Relaxed structures from a DFT study of these cases, among others:
- the reaction Al(NMe2)2* + F* + HNMe2(g) → Al(NMe2)3* + HF(g) at a top Al atom (originally bonded to 5 F) on amorphous AlF3
- the reaction Al(NMe2)3* → Al vacancy + Al(NMe2)3(g) at a top Al atom (originally bonded to 5 F) on amorphous AlF3
- the reaction Al* + 3 F* → Al vacancy + AlF3(g) at a top Al atom (originally bonded to 5 F) on amorphous AlF3
- the reaction Al* + 3 F* + 3 HNMe2(g) → Al vacancy + Al(NMe2)3(g) + 3 HF(g) at a top Al atom (originally bonded to 5 F) on amorphous AlF3
- gaseous Al(NMe2)3
- the reaction Al(NMe2)2* + F* + Ga(NMe2)3(g) → Al(NMe2)3* + GaF(NMe2)2(g) at a top Al atom (originally bonded to 5 F) on amorphous AlF3
- the reaction Al* + 3 F* + 3 Ga(NMe2)3(g) → Al vacancy + Al(NMe2)3(g) + 3 GaF(NMe2)2(g) at a top Al atom (originally bonded to 5 F) on amorphous AlF3
- a top Al atom (originally bonded to 5 F) carrying 2 NMe2 (the surface has 2 F fewer) on amorphous AlF3

They can include metastable forms and reference structures, such as a clean host or a free molecule. Learned potentials proposed many of the starting structures, and made any amorphous part.

A slab (Al26C6F75H18N3), relaxed in r2SCAN+rVV10 with the first 46 atoms held:
128
Lattice="11.8 0 0 0 11.8 0 0 0 30" pbc="T T F"
F 4.232 4.825 6
F 7.532 1.779 6.13
F 10.342 5.325 6.443
F 2.016 9.974 6.829
F 7.903 9.888 6.899
Al 4.697 4.267 7.444
F 6.122 3.341 7.53
Al 11.364 5.458 7.707
F 3.71 11.646 7.723
Al 7.35 1.844 7.753
F 1.009 4.67 7.779
F 11.747 7.155 7.963
F 8.115 0.281 8.149
F 3.412 3.431 8.271
Al 2.283 10.611 8.316
F 5.844 1.202 8.478
F 8.47 3.032 8.482
Al 7.776 10.323 8.475
F 5.192 5.487 8.572
F 8.336 5.902 8.649
F 10.634 9.55 8.709
F 6.002 10.549 8.81
F 1.229 0.101 8.916
F 10.462 4.67 9.047
F 7.917 8.578 9.028
F 1.334 9.37 9.172
Al 4.735 11.797 9.189
F 10.519 0.716 9.45
Al 11.653 8.364 9.37
F 3.644 1.397 9.634
Al 8.75 4.389 9.651
F 3.485 10.546 9.693
F 10.215 7.314 9.765
F 1.349 2.265 10.023
F 6.98 4.283 10.031
F 1.316 7.132 9.981
Al 8.42 7.184 9.966
Al 3.026 3.008 10.056
Al 0.193 0.911 10.197
F 8.186 10.702 10.195
F 4.612 3.821 10.345
F 2.213 4.594 10.252
F 6.625 6.798 10.317
F 7.722 1.379 10.414
Al 5.566 5.362 10.387
F 4.015 6.357 10.532
F 5.322 0.186 10.877
F 8.831 5.683 10.9
F 9.283 3.334 10.992
Al 2.309 6.212 11.089
F 11.462 8.988 11.104
F 0.533 11.387 11.327
Al 8.424 0.21 11.39
F 11.175 1.831 11.524
F 8.579 8.129 11.53
F 3.242 2.464 11.795
F 0.739 5.83 11.82
F 9.898 11.109 11.87
F 5.297 9.74 12.002
F 5.869 5.022 12.166
F 2.509 7.55 12.255
F 3.072 5.113 12.392
Al 11.398 10.18 12.419
F 11.163 4.145 12.469
F 7.099 11.556 12.491
F 3.422 11.662 12.527
F 8.91 1.441 12.628
Al 10.022 2.826 12.58
F 5.388 7.291 12.596
Al 5.274 11.448 12.582
F 10.21 6.667 12.803
F 1.343 1.719 13.024
F 1.126 9.494 13.051
F 7.708 6.457 13.157
Al 3.137 1.501 13.304
Al 11.606 5.651 13.29
Al 8.893 7.826 13.342
F 4.96 1.261 13.431
F 10.171 9.166 13.35
Al 5.495 8.799 13.544
F 7.353 8.884 13.579
H 6.797 3.311 13.658
F 9.052 3.906 13.656
Al 6.106 5.96 13.734
F 0.583 7.148 13.83
F 11.599 11.402 13.796
F 3.733 8.87 13.886
F 10.924 2.119 14.011
Al 2.064 8.186 13.952
F 1.208 4.663 14.118
Al 2.93 4.891 14.073
F 3.189 3.12 14.246
F 5.479 10.548 14.158
F 4.627 5.117 14.352
Al 0.503 1.06 14.473
F 2.768 6.541 14.65
F 2.378 0.7 14.724
C 6.741 3.443 14.736
F 10.743 5.257 14.748
F 5.667 7.466 14.797
H 5.743 3.159 15.062
N 7.014 4.875 15.12
H 7.458 2.755 15.186
Al 8.984 5.147 15.269
N 9.088 7.238 15.266
H 11.242 7.464 15.346
F 1.7 8.797 15.463
C 10.359 7.719 15.898
H 7.09 7.494 16.028
H 10.333 8.807 15.994
F 0.267 1.202 16.095
C 8.096 7.81 16.222
H 8.124 8.903 16.192
C 6.394 5.127 16.474
H 5.695 5.96 16.45
H 5.844 4.246 16.802
N 9.432 4.337 16.824
H 11.351 5.242 16.939
H 10.445 7.302 16.904
H 7.735 3.111 17.171
H 7.155 5.34 17.222
H 8.361 7.502 17.237
H 11.33 3.508 17.297
C 10.767 4.448 17.4
H 9.284 2.357 17.535
C 8.729 3.307 17.562
H 10.705 4.67 18.476
H 8.613 3.576 18.624

A slab (Al26C6F75H18N3), relaxed in r2SCAN+rVV10 with the first 46 atoms held:
128
Lattice="11.8 0 0 0 11.8 0 0 0 30" pbc="T T F"
F 4.232 4.825 6
F 7.532 1.779 6.13
F 10.342 5.325 6.443
F 2.016 9.974 6.829
F 7.903 9.888 6.899
Al 4.697 4.267 7.444
F 6.122 3.341 7.53
Al 11.364 5.458 7.707
F 3.71 11.646 7.723
Al 7.35 1.844 7.753
F 1.009 4.67 7.779
F 11.747 7.155 7.963
F 8.115 0.281 8.149
F 3.412 3.431 8.271
Al 2.283 10.611 8.316
F 5.844 1.202 8.478
F 8.47 3.032 8.482
Al 7.776 10.323 8.475
F 5.192 5.487 8.572
F 8.336 5.902 8.649
F 10.634 9.55 8.709
F 6.002 10.549 8.81
F 1.229 0.101 8.916
F 10.462 4.67 9.047
F 7.917 8.578 9.028
F 1.334 9.37 9.172
Al 4.735 11.797 9.189
F 10.519 0.716 9.45
Al 11.653 8.364 9.37
F 3.644 1.397 9.634
Al 8.75 4.389 9.651
F 3.485 10.546 9.693
F 10.215 7.314 9.765
F 1.349 2.265 10.023
F 6.98 4.283 10.031
F 1.316 7.132 9.981
Al 8.42 7.184 9.966
Al 3.026 3.008 10.056
Al 0.193 0.911 10.197
F 8.186 10.702 10.195
F 4.612 3.821 10.345
F 2.213 4.594 10.252
F 6.625 6.798 10.317
F 7.722 1.379 10.414
Al 5.566 5.362 10.387
F 4.015 6.357 10.532
F 5.32 0.2 10.874
F 9.35 3.292 10.901
F 8.83 5.683 10.909
Al 2.29 6.207 11.104
F 11.492 8.985 11.101
F 0.589 11.392 11.319
Al 8.436 0.201 11.368
F 11.212 1.832 11.532
F 8.582 8.161 11.502
F 3.248 2.479 11.8
F 9.949 11.1 11.773
F 0.718 5.85 11.873
F 5.252 9.765 12.004
F 5.921 5.056 12.193
F 2.485 7.54 12.286
F 3.047 5.11 12.413
Al 11.43 10.213 12.384
Al 9.99 2.81 12.54
F 11.128 4.164 12.53
F 7.097 11.554 12.475
F 3.424 11.693 12.533
F 8.973 1.348 12.601
F 5.389 7.303 12.632
Al 5.276 11.479 12.579
F 10.213 6.769 12.819
F 1.352 1.77 13.039
F 1.113 9.484 13.076
F 7.761 6.535 13.239
Al 3.142 1.527 13.314
Al 11.536 5.67 13.337
Al 8.9 7.949 13.297
F 10.17 9.259 13.308
F 4.966 1.293 13.438
F 8.876 3.746 13.429
Al 5.476 8.834 13.539
F 7.339 8.963 13.48
Al 6.142 6.007 13.771
F 11.615 11.433 13.766
F 0.548 7.137 13.928
F 3.719 8.871 13.903
F 10.916 2.135 14.013
Al 2.047 8.183 13.981
Al 2.922 4.906 14.097
F 1.165 4.711 14.2
F 5.468 10.574 14.16
F 3.179 3.148 14.27
H 7.059 3.291 14.307
F 4.66 5.124 14.351
Al 0.495 1.094 14.463
F 2.377 0.72 14.727
F 10.461 5.311 14.74
F 2.786 6.551 14.679
F 5.734 7.551 14.828
C 6.905 3.687 15.304
N 7.08 5.177 15.328
N 9.109 7.661 15.322
F 1.708 8.804 15.497
H 5.898 3.44 15.646
Al 8.947 5.733 15.636
H 11.229 7.33 15.615
H 10.746 9.018 15.626
H 7.164 8.427 15.848
H 8.465 9.619 15.845
C 10.449 8.009 15.914
H 7.62 3.212 15.983
F 0.264 1.211 16.09
C 8.205 8.583 16.078
H 10.498 3.475 16.427
H 5.375 5.485 16.588
C 6.46 5.596 16.628
H 6.675 6.638 16.858
H 10.379 7.972 17.002
N 9.457 5.127 17.241
H 8.353 8.446 17.152
C 10.355 3.994 17.376
H 6.85 4.971 17.432
H 11.349 4.294 17.743
H 9.961 3.256 18.089
H 8.539 6.604 18.433
C 9.208 5.744 18.521
H 10.138 6.103 18.991
H 8.743 5.045 19.235

A slab (Al26C6F75H18N3), relaxed in r2SCAN+rVV10 with the first 46 atoms held:
128
Lattice="11.8 0 0 0 11.8 0 0 0 30" pbc="T T F"
F 4.232 4.825 6
F 7.532 1.779 6.13
F 10.342 5.325 6.443
F 2.016 9.974 6.829
F 7.903 9.888 6.899
Al 4.697 4.267 7.444
F 6.122 3.341 7.53
Al 11.364 5.458 7.707
F 3.71 11.646 7.723
Al 7.35 1.844 7.753
F 1.009 4.67 7.779
F 11.747 7.155 7.963
F 8.115 0.281 8.149
F 3.412 3.431 8.271
Al 2.283 10.611 8.316
F 5.844 1.202 8.478
F 8.47 3.032 8.482
Al 7.776 10.323 8.475
F 5.192 5.487 8.572
F 8.336 5.902 8.649
F 10.634 9.55 8.709
F 6.002 10.549 8.81
F 1.229 0.101 8.916
F 10.462 4.67 9.047
F 7.917 8.578 9.028
F 1.334 9.37 9.172
Al 4.735 11.797 9.189
F 10.519 0.716 9.45
Al 11.653 8.364 9.37
F 3.644 1.397 9.634
Al 8.75 4.389 9.651
F 3.485 10.546 9.693
F 10.215 7.314 9.765
F 1.349 2.265 10.023
F 6.98 4.283 10.031
F 1.316 7.132 9.981
Al 8.42 7.184 9.966
Al 3.026 3.008 10.056
Al 0.193 0.911 10.197
F 8.186 10.702 10.195
F 4.612 3.821 10.345
F 2.213 4.594 10.252
F 6.625 6.798 10.317
F 7.722 1.379 10.414
Al 5.566 5.362 10.387
F 4.015 6.357 10.532
F 5.348 0.231 10.86
F 8.832 5.687 10.903
F 9.269 3.34 11.039
Al 2.3 6.208 11.103
F 11.503 8.946 11.106
Al 8.489 0.194 11.333
F 0.547 11.377 11.306
F 11.241 1.911 11.502
F 8.604 8.158 11.508
F 3.263 2.491 11.795
F 9.94 11.008 11.753
F 0.741 5.809 11.88
F 5.331 9.822 11.992
F 5.742 5.146 12.162
F 2.508 7.556 12.259
F 3.09 5.125 12.416
Al 11.417 10.165 12.393
H 7.435 4.026 12.529
F 7.153 11.612 12.476
F 3.488 11.692 12.544
F 9.144 1.271 12.568
F 11.022 4.232 12.573
F 5.333 7.408 12.585
Al 5.334 11.523 12.568
Al 10.041 2.799 12.664
F 10.2 6.683 12.879
F 1.421 1.585 12.972
H 7.32 2.342 12.98
F 7.649 6.533 13.056
F 1.137 9.495 13.051
Al 3.191 1.526 13.303
Al 8.868 7.886 13.324
F 10.178 9.184 13.333
F 5.015 1.334 13.41
C 7.465 3.348 13.37
Al 11.608 5.677 13.384
Al 5.485 8.909 13.546
F 7.34 8.958 13.534
Al 6.044 6.125 13.701
F 11.597 11.392 13.757
F 0.618 7.153 13.888
F 3.721 8.975 13.854
F 11.129 2.151 13.997
H 6.623 3.519 14.04
Al 2.093 8.214 13.955
N 8.763 3.484 14.065
Al 2.988 4.915 14.101
F 3.215 3.146 14.238
F 1.244 4.704 14.178
F 5.507 10.637 14.158
F 4.722 5.114 14.414
Al 0.594 0.987 14.47
F 2.858 6.582 14.629
F 2.456 0.752 14.766
H 8.572 1.472 14.784
F 5.644 7.579 14.79
F 10.712 5.25 14.855
F 7.056 5.417 15.027
C 8.707 2.482 15.181
N 9.02 7.33 15.215
H 11.143 7.732 15.174
Al 8.911 5.269 15.263
F 1.739 8.82 15.469
H 9.612 2.503 15.78
H 7.856 2.699 15.833
C 10.298 7.806 15.831
F 0.265 1.032 16.083
H 7.906 8.907 16.142
H 10.199 8.858 16.109
H 7.072 7.35 16.159
C 8.035 7.824 16.23
H 10.501 7.232 16.739
H 11.049 4.425 17.04
N 8.984 4.848 17.008
H 8.431 7.607 17.223
H 6.927 5.094 17.397
C 10.163 4.329 17.669
H 10.059 3.262 17.93
C 7.829 4.697 17.864
H 7.635 3.639 18.118
H 10.362 4.865 18.609
H 7.967 5.224 18.82

A slab (Al26C6F75H18N3), relaxed in r2SCAN+rVV10 with the first 46 atoms held:
128
Lattice="11.8 0 0 0 11.8 0 0 0 30" pbc="T T F"
F 4.232 4.825 6
F 7.532 1.779 6.13
F 10.342 5.325 6.443
F 2.016 9.974 6.829
F 7.903 9.888 6.899
Al 4.697 4.267 7.444
F 6.122 3.341 7.53
Al 11.364 5.458 7.707
F 3.71 11.646 7.723
Al 7.35 1.844 7.753
F 1.009 4.67 7.779
F 11.747 7.155 7.963
F 8.115 0.281 8.149
F 3.412 3.431 8.271
Al 2.283 10.611 8.316
F 5.844 1.202 8.478
F 8.47 3.032 8.482
Al 7.776 10.323 8.475
F 5.192 5.487 8.572
F 8.336 5.902 8.649
F 10.634 9.55 8.709
F 6.002 10.549 8.81
F 1.229 0.101 8.916
F 10.462 4.67 9.047
F 7.917 8.578 9.028
F 1.334 9.37 9.172
Al 4.735 11.797 9.189
F 10.519 0.716 9.45
Al 11.653 8.364 9.37
F 3.644 1.397 9.634
Al 8.75 4.389 9.651
F 3.485 10.546 9.693
F 10.215 7.314 9.765
F 1.349 2.265 10.023
F 6.98 4.283 10.031
F 1.316 7.132 9.981
Al 8.42 7.184 9.966
Al 3.026 3.008 10.056
Al 0.193 0.911 10.197
F 8.186 10.702 10.195
F 4.612 3.821 10.345
F 2.213 4.594 10.252
F 6.625 6.798 10.317
F 7.722 1.379 10.414
Al 5.566 5.362 10.387
F 4.015 6.357 10.532
F 5.334 0.13 10.862
F 9.377 3.335 10.922
F 8.829 5.695 10.91
F 11.506 8.977 11.106
Al 2.263 6.199 11.15
F 0.577 11.404 11.335
Al 8.451 0.194 11.36
F 11.227 1.9 11.508
F 8.603 8.179 11.471
F 3.216 2.495 11.786
F 9.954 11.067 11.797
F 0.735 5.82 12.008
F 5.92 5.139 12.17
F 2.552 7.533 12.324
F 5.353 9.708 12.263
F 3.128 5.098 12.417
Al 11.457 10.186 12.407
F 7.123 11.564 12.461
F 3.444 11.691 12.509
F 8.992 1.343 12.567
Al 9.983 2.815 12.558
Al 5.301 11.493 12.583
F 11.075 4.192 12.842
F 1.352 1.758 13.037
F 10.224 6.718 12.967
F 1.173 9.486 13.072
F 7.819 6.475 13.165
Al 8.894 7.958 13.21
F 4.973 1.381 13.319
Al 3.152 1.515 13.289
F 10.213 9.199 13.323
F 8.759 3.685 13.407
F 7.444 8.99 13.544
Al 11.573 5.706 13.61
F 5.521 7.262 13.626
Al 6.359 5.735 13.8
F 11.643 11.371 13.802
F 10.885 1.997 13.971
F 0.627 7.206 13.998
Al 2.141 8.22 14.019
F 3.763 8.97 14.004
Al 5.586 9.074 14.009
Al 3.058 4.874 14.1
F 5.471 10.89 14.247
F 3.195 3.1 14.273
F 1.304 4.729 14.267
F 4.836 4.883 14.354
Al 0.525 1.045 14.452
F 2.393 0.669 14.692
F 2.977 6.519 14.676
F 8.992 7.679 15.004
H 7.838 3.357 15.142
H 10.081 3.486 15.383
N 7.199 5.365 15.527
N 10.725 5.515 15.466
F 1.772 8.784 15.551
F 5.92 8.799 15.63
H 6.242 3.495 15.91
H 11.75 3.686 15.925
C 7.254 3.905 15.873
C 10.747 4.109 15.967
Al 8.97 6.201 15.952
F 0.327 1.285 16.072
H 0.867 5.989 16.243
H 11.564 7.361 16.214
C 11.63 6.291 16.396
H 6.169 7.038 16.423
H 5.295 5.492 16.491
C 6.275 5.964 16.564
H 7.688 3.785 16.871
H 10.442 4.07 17.017
H 8.122 8.597 17.131
H 11.363 6.092 17.432
H 6.675 5.771 17.558
N 8.914 6.706 17.664
C 8.364 8.006 18.015
H 9.56 4.938 18.626
H 7.437 7.91 18.602
H 9.076 8.582 18.623
C 9.169 5.932 18.855
H 8.255 5.789 19.457
H 9.901 6.427 19.512

A slab (Al26C6F75H18N3), relaxed in r2SCAN+rVV10 with the first 46 atoms held:
128
Lattice="11.8 0 0 0 11.8 0 0 0 30" pbc="T T F"
F 4.232 4.825 6
F 7.532 1.779 6.13
F 10.342 5.325 6.443
F 2.016 9.974 6.829
F 7.903 9.888 6.899
Al 4.697 4.267 7.444
F 6.122 3.341 7.53
Al 11.364 5.458 7.707
F 3.71 11.646 7.723
Al 7.35 1.844 7.753
F 1.009 4.67 7.779
F 11.747 7.155 7.963
F 8.115 0.281 8.149
F 3.412 3.431 8.271
Al 2.283 10.611 8.316
F 5.844 1.202 8.478
F 8.47 3.032 8.482
Al 7.776 10.323 8.475
F 5.192 5.487 8.572
F 8.336 5.902 8.649
F 10.634 9.55 8.709
F 6.002 10.549 8.81
F 1.229 0.101 8.916
F 10.462 4.67 9.047
F 7.917 8.578 9.028
F 1.334 9.37 9.172
Al 4.735 11.797 9.189
F 10.519 0.716 9.45
Al 11.653 8.364 9.37
F 3.644 1.397 9.634
Al 8.75 4.389 9.651
F 3.485 10.546 9.693
F 10.215 7.314 9.765
F 1.349 2.265 10.023
F 6.98 4.283 10.031
F 1.316 7.132 9.981
Al 8.42 7.184 9.966
Al 3.026 3.008 10.056
Al 0.193 0.911 10.197
F 8.186 10.702 10.195
F 4.612 3.821 10.345
F 2.213 4.594 10.252
F 6.625 6.798 10.317
F 7.722 1.379 10.414
Al 5.566 5.362 10.387
F 4.015 6.357 10.532
F 5.335 0.212 10.869
F 8.834 5.688 10.913
F 9.346 3.349 10.996
F 11.432 9.04 11.097
Al 2.225 6.168 11.219
F 0.535 11.442 11.346
Al 8.392 0.202 11.385
F 8.618 8.259 11.401
F 11.299 1.957 11.465
F 3.22 2.461 11.758
F 9.917 11.225 11.858
F 0.55 5.775 11.958
F 5.255 9.817 12.023
F 5.89 5.103 12.163
F 2.41 7.607 12.248
Al 11.425 10.223 12.415
Al 10.15 2.721 12.471
F 7.1 11.615 12.506
F 8.894 1.528 12.605
F 2.933 5.174 12.59
Al 5.256 11.516 12.589
F 3.423 11.736 12.552
F 5.3 7.387 12.665
F 10.096 6.781 12.934
F 1.341 1.744 13.049
F 10.575 4.306 12.986
F 7.65 6.668 13.017
F 1.168 9.591 12.981
Al 8.813 8.038 13.145
H 8.225 4.334 13.162
Al 3.163 1.593 13.317
F 10.134 9.283 13.303
F 5.004 1.333 13.402
F 7.348 9.096 13.383
Al 11.479 5.804 13.606
Al 5.485 8.903 13.586
Al 6.095 6.106 13.716
H 6.917 3.31 13.767
F 11.613 11.417 13.814
F 10.906 2.052 13.935
F 0.455 7.362 13.886
F 3.738 8.955 13.92
Al 2.043 8.281 13.961
F 3.244 3.143 14.142
C 7.769 3.928 14.066
F 1.055 4.778 14.181
F 5.484 10.645 14.179
Al 2.884 4.961 14.441
F 4.686 5.296 14.358
Al 0.58 1.037 14.503
H 8.466 3.273 14.602
F 2.716 6.746 14.612
F 2.392 0.73 14.745
F 5.938 7.634 14.841
N 7.319 5.048 14.936
F 8.821 7.723 14.919
N 10.592 5.662 15.435
F 1.651 9.04 15.407
H 10.314 3.534 15.527
H 5.798 3.765 15.707
Al 8.743 6.155 15.747
H 11.197 7.658 16.001
F 0.209 1.283 16.083
C 10.783 4.333 16.094
C 6.588 4.416 16.081
F 2.801 4.659 16.088
H 0.043 4.099 16.202
H 0.603 6.403 16.313
C 11.335 6.63 16.329
H 7.269 3.808 16.683
H 6.144 5.181 16.712
H 8.191 8.638 17.022
H 10.357 4.347 17.102
H 10.976 6.532 17.356
N 8.345 6.571 17.431
C 8.151 7.945 17.862
H 8.477 4.642 18.291
H 7.174 8.072 18.35
C 8.284 5.679 18.57
H 8.921 8.252 18.585
H 7.297 5.707 19.057
H 9.027 5.952 19.335

A slab (Al26C6F75H18N3), relaxed in r2SCAN+rVV10 with the first 46 atoms held:
128
Lattice="11.8 0 0 0 11.8 0 0 0 30" pbc="T T F"
F 4.232 4.825 6
F 7.532 1.779 6.13
F 10.342 5.325 6.443
F 2.016 9.974 6.829
F 7.903 9.888 6.899
Al 4.697 4.267 7.444
F 6.122 3.341 7.53
Al 11.364 5.458 7.707
F 3.71 11.646 7.723
Al 7.35 1.844 7.753
F 1.009 4.67 7.779
F 11.747 7.155 7.963
F 8.115 0.281 8.149
F 3.412 3.431 8.271
Al 2.283 10.611 8.316
F 5.844 1.202 8.478
F 8.47 3.032 8.482
Al 7.776 10.323 8.475
F 5.192 5.487 8.572
F 8.336 5.902 8.649
F 10.634 9.55 8.709
F 6.002 10.549 8.81
F 1.229 0.101 8.916
F 10.462 4.67 9.047
F 7.917 8.578 9.028
F 1.334 9.37 9.172
Al 4.735 11.797 9.189
F 10.519 0.716 9.45
Al 11.653 8.364 9.37
F 3.644 1.397 9.634
Al 8.75 4.389 9.651
F 3.485 10.546 9.693
F 10.215 7.314 9.765
F 1.349 2.265 10.023
F 6.98 4.283 10.031
F 1.316 7.132 9.981
Al 8.42 7.184 9.966
Al 3.026 3.008 10.056
Al 0.193 0.911 10.197
F 8.186 10.702 10.195
F 4.612 3.821 10.345
F 2.213 4.594 10.252
F 6.625 6.798 10.317
F 7.722 1.379 10.414
Al 5.566 5.362 10.387
F 4.015 6.357 10.532
F 5.348 0.235 10.858
F 8.841 5.68 10.917
F 9.34 3.33 10.981
F 11.447 9.048 11.07
Al 2.208 6.152 11.212
F 0.566 11.441 11.34
Al 8.38 0.205 11.385
F 11.3 1.963 11.455
F 8.596 8.185 11.468
F 3.221 2.467 11.755
F 9.947 11.309 11.809
F 0.512 5.746 11.967
F 5.207 9.83 11.955
F 5.94 5.105 12.168
F 2.37 7.583 12.239
Al 11.42 10.238 12.371
Al 10.132 2.703 12.455
F 7.094 11.593 12.504
F 3.41 11.738 12.508
F 8.851 1.548 12.629
F 2.92 5.154 12.573
F 5.3 7.369 12.587
Al 5.243 11.517 12.562
F 1.342 1.718 13.023
F 10.478 4.299 12.996
F 1.104 9.538 13.008
F 10.07 6.795 13.114
F 7.659 6.671 13.161
F 10.077 9.354 13.17
Al 3.157 1.574 13.298
Al 8.774 8.081 13.284
F 4.994 1.32 13.388
F 7.234 9.079 13.359
Al 5.393 8.893 13.493
H 8.092 4.1 13.597
Al 11.469 5.734 13.637
Al 6.069 6.116 13.739
F 3.654 8.989 13.821
F 11.602 11.402 13.79
F 10.918 2.029 13.903
F 0.481 7.269 13.932
Al 2.025 8.234 13.955
F 3.229 3.107 14.143
F 5.42 10.627 14.135
H 6.554 3.472 14.202
F 1.066 4.694 14.157
F 4.693 5.202 14.306
Al 2.889 4.922 14.42
Al 0.577 1.014 14.477
C 7.499 3.937 14.502
F 2.765 6.716 14.581
F 2.384 0.699 14.722
F 5.682 7.628 14.784
H 8.003 3.227 15.161
N 7.249 5.246 15.173
H 11.031 8.46 15.158
H 9.903 3.51 15.305
N 8.911 8.072 15.28
F 1.641 8.961 15.424
N 10.664 5.51 15.474
H 10.041 9.836 15.625
C 10.166 8.756 15.732
H 7.633 9.735 15.723
Al 8.889 6.224 15.801
C 10.549 4.095 15.945
H 11.529 3.62 15.974
F 0.192 1.204 16.061
F 2.829 4.64 16.074
C 7.866 8.746 16.122
H 5.606 4.329 16.193
H 0.151 7.094 16.223
H 6.955 8.17 16.192
C 6.48 4.936 16.424
H 0.708 5.458 16.543
C 11.625 6.097 16.489
H 10.347 8.547 16.787
H 6.142 5.86 16.89
H 10.15 4.072 16.964
H 7.106 4.403 17.14
H 8.257 8.863 17.133
H 11.153 6.12 17.472
F 8.742 6.221 17.46
